Relaxed structures: P21/c Ca3WO6(001) on Pm-3m SrTiO3(110)

2 cells of Ca3WO6(001) on 3 of SrTiO3(110), with [100] along [1-10]; the film is strained by +0.7% and +0.0% in the plane and −0.1% along its normal. The learned potential PET-MAD placed the film on the substrate, for up to three pairs of terminations. DFT then relaxed up to 6 Å on each side of the interface, with the rest of the substrate held and the rest of the film rigid, and the same atoms of each slab alone.

The interface (30 Ca, 123 O, 21 Sr, 21 Ti and 10 W atoms), relaxed in r2SCAN+rVV10:
205
Lattice="0 5.5182 0 -11.7059 0 0 0 0 51.84" pbc="T T F"
O -9.752 4.438 6.525
O -5.85 4.438 6.525
O -1.948 4.438 6.525
O -11.704 2.602 7.431
O -7.802 2.602 7.431
O -3.9 2.602 7.431
Sr -11.704 0.075 7.607
Sr -7.802 0.075 7.607
Sr -3.901 0.075 7.607
Ti -9.754 3.034 7.554
Ti -5.852 3.034 7.554
Ti -1.95 3.034 7.554
O -9.754 1.203 8.844
O -5.852 1.203 8.844
O -1.95 1.203 8.844
O -9.755 3.964 9.104
O -5.854 3.964 9.104
O -1.952 3.964 9.104
Ti -9.753 0.065 10.331
Ti -5.851 0.065 10.331
Ti -1.949 0.065 10.331
O -7.804 5.502 10.339
O -3.902 5.502 10.339
O 0 5.502 10.339
Sr -11.705 2.793 10.377
Sr -7.803 2.793 10.377
Sr -3.901 2.793 10.377
O -9.755 1.38 11.724
O -5.853 1.38 11.724
O -1.951 1.38 11.724
O -9.755 4.139 11.724
O -5.853 4.139 11.724
O -1.951 4.139 11.724
Sr -7.804 0 13.103
Sr -3.902 0 13.103
Sr 0 0 13.103
Ti -9.755 2.759 13.103
O -7.804 2.759 13.103
Ti -5.853 2.759 13.103
O -3.902 2.759 13.103
Ti -1.951 2.759 13.103
O 0 2.759 13.103
O -9.755 1.38 14.483
O -5.853 1.38 14.483
O -1.951 1.38 14.483
O -9.755 4.139 14.483
O -5.853 4.139 14.483
O -1.951 4.139 14.483
Ti -9.755 0 15.862
O -7.804 0 15.862
Ti -5.853 0 15.862
O -3.902 0 15.862
Ti -1.951 0 15.862
O 0 0 15.862
Sr -7.804 2.759 15.862
Sr -3.902 2.759 15.862
Sr 0 2.759 15.862
O -9.755 1.38 17.242
O -5.853 1.38 17.242
O -1.951 1.38 17.242
O -9.755 4.139 17.242
O -5.853 4.139 17.242
O -1.951 4.139 17.242
Sr -7.804 0 18.621
Sr -3.902 0 18.621
Sr 0 0 18.621
Ti -9.755 2.759 18.621
O -7.804 2.759 18.621
Ti -5.853 2.759 18.621
O -3.902 2.759 18.621
Ti -1.951 2.759 18.621
O 0 2.759 18.621
O -9.755 4.231 19.92
O -1.926 4.168 19.947
O -1.946 1.403 20.031
O -5.894 4.18 19.965
O -5.837 1.437 20.065
O -9.763 1.473 20.09
Sr -0.103 2.76 21.23
Ti -9.717 0.037 21.302
Sr -7.633 2.724 21.34
O -3.923 5.476 21.319
O -7.796 0.056 21.367
O -11.69 5.493 21.382
Ti -2.032 5.457 21.39
Sr -3.946 2.679 21.472
Ti -5.823 5.455 21.503
O -9.578 3.977 22.562
O -5.88 3.999 22.69
O -2.035 4.041 22.681
O -2.092 1.244 22.836
O -9.713 1.099 22.968
O -5.823 1.242 23.009
O -11.657 2.63 23.669
Sr -0.063 5.419 23.792
Ti -9.76 2.83 23.901
Sr -7.769 5.466 24.003
Ti -1.685 2.607 24.264
Sr -3.713 5.38 24.284
O -7.935 2.573 24.401
O -3.936 2.555 24.627
Ti -5.83 2.74 24.615
O -5.892 4.448 25.246
O -10.115 3.937 25.346
O -1.699 4.062 25.39
O -1.308 1.394 25.634
O -6.22 1.991 26.332
Ca -8.635 2.786 26.73
Ca -0.1 5.098 26.724
Ca -3.06 2.595 26.82
O -3.616 0.325 26.965
O -9.618 0.702 27.019
Ca -5.865 5.479 27.149
O -7.635 4.422 28.092
O -10.222 3.861 28.275
O -1.629 4.403 28.285
O -4.282 3.756 28.428
Ca -6.213 2.668 28.703
W -3.234 5.347 28.722
W -9.215 5.438 28.673
Ca -0.324 2.593 28.773
O -2.244 1.441 29.046
O -8.042 1.41 29.081
O -4.904 0.786 29.267
O -10.76 0.82 29.395
O -8.843 4.798 30.494
Ca -9.445 2.582 30.649
Ca -3.656 2.561 30.624
O -2.984 4.79 30.556
Ca -6.596 0.008 30.775
Ca -0.716 5.474 30.808
O -5.922 3.296 30.89
O -0.034 3.286 30.887
O -7.83 1.757 32.126
O -1.978 1.757 32.126
O -11.058 1.102 32.295
O -5.205 1.102 32.295
W -6.22 2.677 32.691
W -0.367 2.677 32.691
Ca -9.148 5.434 32.69
Ca -3.295 5.434 32.69
O -7.232 4.252 33.087
O -1.379 4.252 33.087
O -10.463 3.595 33.257
O -4.609 3.595 33.257
O -6.539 2.054 34.486
O -0.686 2.054 34.486
Ca -5.869 5.361 34.63
Ca -0.016 5.361 34.63
Ca -8.799 2.783 34.73
Ca -2.946 2.783 34.73
O -9.469 0.575 34.88
O -3.616 0.575 34.88
O -7.546 4.538 36.093
O -1.693 4.538 36.093
O -10.177 3.894 36.267
O -4.324 3.894 36.267
Ca -6.22 2.701 36.671
Ca -0.367 2.701 36.671
W -9.146 5.458 36.672
W -3.293 5.458 36.672
O -8.117 1.507 37.076
O -2.264 1.507 37.076
O -10.747 0.861 37.248
O -4.894 0.861 37.248
O -8.825 4.825 38.464
O -2.972 4.825 38.464
Ca -9.494 2.615 38.611
Ca -3.641 2.615 38.611
Ca -6.573 0.044 38.715
Ca -0.72 0.044 38.715
O -5.9 3.35 38.857
O -0.047 3.35 38.857
O -7.83 1.806 40.087
O -1.978 1.806 40.087
O -11.058 1.151 40.256
O -5.205 1.151 40.256
Ca -9.17 5.476 40.587
Ca -3.317 5.476 40.587
W -6.207 2.712 40.668
W -0.354 2.712 40.668
O -7.283 4.278 41.092
O -1.43 4.278 41.092
O -10.476 3.668 41.182
O -4.623 3.668 41.182
O -6.463 2.124 42.48
O -0.61 2.124 42.48
O -9.547 0.772 42.697
O -3.694 0.772 42.697
Ca -8.729 2.942 42.721
Ca -2.876 2.942 42.721
Ca -5.968 5.336 42.653
Ca -0.115 5.336 42.653
O -10.254 4.076 44.068
O -4.401 4.076 44.068
O -7.66 4.488 44.178
O -1.807 4.488 44.178
W -9.166 0.17 44.369
W -3.313 0.17 44.369
O -8.025 1.522 44.808
O -2.172 1.522 44.808
Ca -6.062 2.676 44.768
Ca -0.209 2.676 44.768
O -10.557 0.84 45.32
O -4.705 0.84 45.32

The strained slab of P21/c Ca3WO6(001) alone (30 Ca, 60 O and 10 W atoms), relaxed in r2SCAN+rVV10:
100
Lattice="0 5.5182 0 -11.7059 0 0 0 0 32" pbc="T T F"
O -6.557 2.057 6.644
O -0.704 2.057 6.644
Ca -5.891 0.062 6.976
Ca -0.038 0.062 6.976
O -9.466 0.384 6.96
O -3.613 0.384 6.96
Ca -8.652 2.506 7.003
Ca -2.8 2.506 7.003
O -7.498 4.491 8.229
O -1.645 4.491 8.229
O -10.07 3.715 8.417
O -4.217 3.715 8.417
W -9.139 5.342 8.747
W -3.286 5.342 8.747
Ca -6.188 2.675 8.753
Ca -0.335 2.675 8.753
O -8.159 1.448 9.135
O -2.306 1.448 9.135
O -10.813 0.721 9.247
O -4.96 0.721 9.247
O -8.835 4.785 10.572
O -2.982 4.785 10.572
Ca -9.491 2.568 10.698
Ca -3.638 2.568 10.698
Ca -6.577 5.508 10.815
Ca -0.724 5.508 10.815
O -5.888 3.307 10.948
O -0.035 3.307 10.948
O -7.822 1.761 12.17
O -1.969 1.761 12.17
O -11.05 1.106 12.339
O -5.197 1.106 12.339
W -6.212 2.681 12.735
W -0.359 2.681 12.735
Ca -9.14 5.438 12.734
Ca -3.287 5.438 12.734
O -7.224 4.256 13.131
O -1.371 4.256 13.131
O -10.454 3.599 13.301
O -4.601 3.599 13.301
O -6.531 2.057 14.53
O -0.678 2.057 14.53
Ca -5.861 5.365 14.675
Ca -0.008 5.365 14.675
Ca -8.791 2.787 14.774
Ca -2.938 2.787 14.774
O -9.46 0.579 14.924
O -3.607 0.579 14.924
O -7.538 4.542 16.137
O -1.685 4.542 16.137
O -10.169 3.898 16.311
O -4.316 3.898 16.311
Ca -6.212 2.705 16.715
Ca -0.359 2.705 16.715
W -9.138 5.462 16.716
W -3.285 5.462 16.716
O -8.109 1.511 17.12
O -2.256 1.511 17.12
O -10.739 0.865 17.292
O -4.886 0.865 17.292
O -8.817 4.829 18.508
O -2.964 4.829 18.508
Ca -9.486 2.619 18.655
Ca -3.633 2.619 18.655
Ca -6.565 0.048 18.759
Ca -0.712 0.048 18.759
O -5.892 3.354 18.901
O -0.039 3.354 18.901
O -7.822 1.81 20.131
O -1.969 1.81 20.131
O -11.05 1.155 20.3
O -5.197 1.155 20.3
Ca -9.162 5.48 20.631
Ca -3.309 5.48 20.631
W -6.199 2.715 20.712
W -0.346 2.715 20.712
O -7.275 4.282 21.136
O -1.422 4.282 21.136
O -10.468 3.671 21.226
O -4.615 3.671 21.226
O -6.455 2.128 22.524
O -0.602 2.128 22.524
O -9.539 0.776 22.741
O -3.686 0.776 22.741
Ca -5.959 5.34 22.697
Ca -0.106 5.34 22.697
Ca -8.721 2.945 22.765
Ca -2.868 2.945 22.765
O -10.246 4.08 24.112
O -4.393 4.08 24.112
O -7.652 4.491 24.222
O -1.799 4.491 24.222
W -9.158 0.174 24.413
W -3.305 0.174 24.413
Ca -6.054 2.68 24.812
Ca -0.201 2.68 24.812
O -8.017 1.526 24.852
O -2.164 1.526 24.852
O -10.549 0.844 25.364
O -4.696 0.844 25.364

The interface (30 Ca, 123 O, 21 Sr, 21 Ti and 10 W atoms), relaxed in r2SCAN+rVV10:
205
Lattice="0 5.5182 0 -11.7059 0 0 0 0 51.84" pbc="T T F"
O -9.752 4.438 6.551
O -5.85 4.438 6.551
O -1.948 4.438 6.551
O -11.704 2.602 7.457
O -7.802 2.602 7.457
O -3.9 2.602 7.457
Sr -11.704 0.075 7.633
Sr -7.802 0.075 7.633
Sr -3.901 0.075 7.633
Ti -9.754 3.034 7.58
Ti -5.852 3.034 7.58
Ti -1.95 3.034 7.58
O -9.754 1.203 8.87
O -5.852 1.203 8.87
O -1.95 1.203 8.87
O -9.755 3.964 9.13
O -5.854 3.964 9.13
O -1.952 3.964 9.13
Ti -9.753 0.065 10.357
Ti -5.851 0.065 10.357
Ti -1.949 0.065 10.357
Sr -11.705 2.793 10.403
Sr -7.803 2.793 10.403
Sr -3.901 2.793 10.403
O -7.804 5.502 10.365
O -3.902 5.502 10.365
O 0 5.502 10.365
O -9.755 1.38 11.75
O -5.853 1.38 11.75
O -1.951 1.38 11.75
O -9.755 4.139 11.75
O -5.853 4.139 11.75
O -1.951 4.139 11.75
Sr -7.804 0 13.129
Sr -3.902 0 13.129
Sr 0 0 13.129
Ti -9.755 2.759 13.129
O -7.804 2.759 13.129
Ti -5.853 2.759 13.129
O -3.902 2.759 13.129
Ti -1.951 2.759 13.129
O 0 2.759 13.129
O -9.755 1.38 14.509
O -5.853 1.38 14.509
O -1.951 1.38 14.509
O -9.755 4.139 14.509
O -5.853 4.139 14.509
O -1.951 4.139 14.509
Ti -9.755 0 15.888
O -7.804 0 15.888
Ti -5.853 0 15.888
O -3.902 0 15.888
Ti -1.951 0 15.888
O 0 0 15.888
Sr -7.804 2.759 15.888
Sr -3.902 2.759 15.888
Sr 0 2.759 15.888
O -9.755 1.38 17.268
O -5.853 1.38 17.268
O -1.951 1.38 17.268
O -9.755 4.139 17.268
O -5.853 4.139 17.268
O -1.951 4.139 17.268
Sr -7.804 0 18.647
Sr -3.902 0 18.647
Sr 0 0 18.647
Ti -9.755 2.759 18.647
O -7.804 2.759 18.647
Ti -5.853 2.759 18.647
O -3.902 2.759 18.647
Ti -1.951 2.759 18.647
O 0 2.759 18.647
O -1.904 4.232 19.892
O -9.758 1.323 20.015
O -5.884 1.378 20.047
O -5.875 4.123 19.989
O -1.927 1.457 20.125
O -9.763 4.057 20.119
Sr -0.009 2.759 21.309
O -3.903 5.486 21.305
Ti -9.755 0.017 21.378
Ti -2.001 0.021 21.406
Sr -4.009 2.736 21.398
Sr -7.718 2.759 21.404
O -11.683 5.502 21.444
O -7.821 5.473 21.402
Ti -5.838 5.516 21.451
O -1.979 3.85 22.427
O -5.847 4.026 22.697
O -9.697 1.373 22.801
O -5.841 1.235 22.85
O -2.033 1.04 23.003
O -9.712 4.298 23.029
O -0.027 2.625 23.891
Ti -1.976 2.902 23.947
Ti -9.793 2.781 24.033
Sr -0.011 0.034 24.133
Sr -7.746 0.12 24.09
O -7.795 2.637 24.138
O -3.876 2.746 24.093
Ti -5.875 2.896 24.291
Sr -4 5.509 24.42
O -1.871 4.272 25.082
O -6.093 4.295 25.358
O -5.535 1.562 25.787
O -9.898 2.871 25.834
O -9.195 0.328 26.541
O -0.171 0.78 26.486
O -3.667 0.119 26.999
Ca -7.742 3.988 27.046
Ca -1.499 4.512 27.225
W -10.39 1.57 27.298
W -4.606 1.656 27.416
O -3.158 2.703 27.746
O -11.587 3.036 27.877
O -5.859 2.982 27.955
O -8.947 2.51 28.201
O -10.802 0.773 28.98
O -5.099 0.847 29.031
Ca -4.307 4.279 29.186
Ca -1.298 1.775 29.283
Ca -10.155 4.151 29.328
O -7.878 4.918 29.418
O -2.02 5.053 29.442
Ca -7.279 1.669 29.462
O -0.151 3.408 30.727
O -2.783 2.835 30.764
O -5.944 3.475 30.752
O -8.618 2.802 30.952
Ca -10.501 1.574 31.238
W -7.574 4.378 31.227
W -1.742 4.394 31.229
Ca -4.659 1.629 31.255
O -0.707 0.431 31.633
O -6.585 0.471 31.617
O -9.197 5.311 31.808
O -3.344 5.311 31.808
O -7.275 3.756 33.025
O -1.422 3.756 33.025
Ca -7.944 1.547 33.172
Ca -2.091 1.547 33.172
Ca -10.876 4.494 33.276
Ca -5.023 4.494 33.276
O -10.203 2.281 33.418
O -4.35 2.281 33.418
O -6.28 0.738 34.648
O -0.427 0.738 34.648
O -9.508 0.083 34.817
O -3.655 0.083 34.817
W -10.522 1.658 35.213
W -4.669 1.658 35.213
Ca -7.597 4.414 35.212
Ca -1.744 4.414 35.212
O -11.535 3.233 35.609
O -5.682 3.233 35.609
O -8.912 2.576 35.779
O -3.059 2.576 35.779
O -10.842 1.034 37.008
O -4.989 1.034 37.008
Ca -10.172 4.342 37.153
Ca -4.319 4.342 37.153
Ca -7.249 1.764 37.252
Ca -1.396 1.764 37.252
O -7.918 5.074 37.401
O -2.065 5.074 37.401
O -5.996 3.519 38.615
O -0.143 3.519 38.615
O -8.627 2.874 38.789
O -2.773 2.874 38.789
Ca -10.523 1.682 39.193
Ca -4.67 1.682 39.193
W -7.596 4.439 39.194
W -1.743 4.439 39.194
O -6.567 0.487 39.598
O -0.714 0.487 39.598
O -9.197 5.36 39.77
O -3.344 5.36 39.77
O -7.268 3.805 40.974
O -1.415 3.805 40.974
Ca -7.959 1.605 41.128
Ca -2.106 1.605 41.128
Ca -10.874 4.556 41.237
Ca -5.021 4.556 41.237
O -10.22 2.332 41.354
O -4.367 2.332 41.354
O -6.347 0.885 42.696
O -0.494 0.885 42.696
O -9.541 0.157 42.799
O -3.688 0.157 42.799
W -10.52 1.785 43.182
W -4.667 1.785 43.182
Ca -7.573 4.439 43.173
Ca -1.72 4.439 43.173
O -11.45 3.411 43.503
O -5.597 3.411 43.503
O -8.874 2.627 43.692
O -3.021 2.627 43.692
Ca -7.277 1.532 44.945
Ca -1.424 1.532 44.945
Ca -10.044 4.625 44.931
Ca -4.191 4.625 44.931
O -10.839 1.243 44.977
O -4.986 1.243 44.977
O -7.935 5.05 45.292
O -2.082 5.05 45.292

The strained slab of P21/c Ca3WO6(001) alone (30 Ca, 60 O and 10 W atoms), relaxed in r2SCAN+rVV10:
100
Lattice="0 5.5182 0 -11.7059 0 0 0 0 32" pbc="T T F"
O -6.072 0.755 6.644
O -0.22 0.754 6.646
O -9.386 0.082 7.165
O -3.533 0.081 7.167
Ca -7.435 4.436 7.194
Ca -1.582 4.435 7.194
W -10.537 1.428 7.596
W -4.684 1.428 7.596
O -9.033 2.634 7.795
O -3.18 2.634 7.794
O -11.625 3.039 7.897
O -5.773 3.039 7.897
Ca -10.102 4.178 9.245
Ca -4.249 4.178 9.245
O -10.912 0.83 9.27
O -5.06 0.83 9.27
Ca -7.335 1.787 9.315
Ca -1.482 1.786 9.314
O -7.829 5 9.485
O -1.976 4.999 9.485
O -5.995 3.442 10.778
O -0.142 3.442 10.778
O -8.66 2.839 10.87
O -2.807 2.839 10.869
W -7.579 4.402 11.298
W -1.726 4.401 11.298
Ca -10.544 1.631 11.378
Ca -4.691 1.631 11.377
O -6.581 0.44 11.74
O -0.728 0.44 11.74
O -9.196 5.309 11.885
O -3.343 5.309 11.885
O -7.274 3.755 13.102
O -1.421 3.755 13.102
Ca -7.943 1.545 13.248
Ca -2.09 1.545 13.248
Ca -10.875 4.492 13.352
Ca -5.022 4.492 13.352
O -10.202 2.28 13.494
O -4.349 2.28 13.494
O -6.279 0.736 14.725
O -0.426 0.736 14.725
O -9.507 0.081 14.893
O -3.654 0.081 14.893
W -10.521 1.656 15.29
W -4.668 1.656 15.29
Ca -7.596 4.413 15.289
Ca -1.744 4.413 15.289
O -11.534 3.231 15.686
O -5.681 3.231 15.686
O -8.911 2.574 15.855
O -3.058 2.574 15.855
O -10.841 1.032 17.085
O -4.988 1.032 17.085
Ca -10.171 4.34 17.229
Ca -4.318 4.34 17.229
Ca -7.248 1.762 17.328
Ca -1.395 1.762 17.328
O -7.917 5.072 17.478
O -2.064 5.072 17.478
O -5.995 3.517 18.692
O -0.142 3.517 18.692
O -8.626 2.873 18.866
O -2.773 2.873 18.866
Ca -10.522 1.68 19.27
Ca -4.669 1.68 19.27
W -7.595 4.437 19.27
W -1.742 4.437 19.27
O -6.566 0.486 19.674
O -0.713 0.486 19.674
O -9.196 5.358 19.846
O -3.343 5.358 19.846
O -7.267 3.803 21.05
O -1.414 3.803 21.05
Ca -7.958 1.603 21.205
Ca -2.105 1.603 21.205
Ca -10.873 4.554 21.314
Ca -5.02 4.554 21.314
O -10.219 2.33 21.43
O -4.366 2.33 21.43
O -6.346 0.883 22.773
O -0.493 0.883 22.773
O -9.54 0.155 22.876
O -3.687 0.155 22.876
Ca -7.573 4.438 23.249
Ca -1.72 4.438 23.249
W -10.519 1.783 23.259
W -4.666 1.783 23.259
O -11.449 3.409 23.58
O -5.596 3.409 23.58
O -8.873 2.625 23.768
O -3.021 2.625 23.768
Ca -7.276 1.53 25.021
Ca -1.423 1.53 25.021
Ca -10.043 4.623 25.008
Ca -4.191 4.623 25.008
O -10.838 1.242 25.053
O -4.985 1.242 25.053
O -7.935 5.048 25.369
O -2.082 5.048 25.369
